Relaxed crystal structures

Cd3In2Te6 (R3), relaxed in r2SCAN:
{"group": "R3", "cell": {"a": 7.888, "c": 22.246}, "sites": [["Cd", "9b", 0.0046, 0.3105, 0], ["In", "3a", 0, 0, 0.1644], ["In", "3a", 0, 0, 0.499], ["Te", "3a", 0, 0, 0.2918], ["Te", "3a", 0, 0, 0.6264], ["Te", "3a", 0, 0, 0.9418], ["Te", "9b", 0, 0.3162, 0.794]]}

InTe (R-3m), relaxed in r2SCAN:
{"group": "R-3m", "cell": {"a": 4.352, "c": 27.501}, "sites": [["In", "6c", 0, 0, 0.0507], ["Te", "6c", 0, 0, 0.767]]}

In3PTe2 (R3m), relaxed in r2SCAN:
{"group": "R3m", "cell": {"a": 4.286, "c": 37.833}, "sites": [["Te", "3a", 0, 0, 0], ["In", "3a", 0, 0, 0.3707], ["In", "3a", 0, 0, 0.4448], ["P", "3a", 0, 0, 0.8014], ["In", "3a", 0, 0, 0.8675], ["Te", "3a", 0, 0, 0.2371]]}
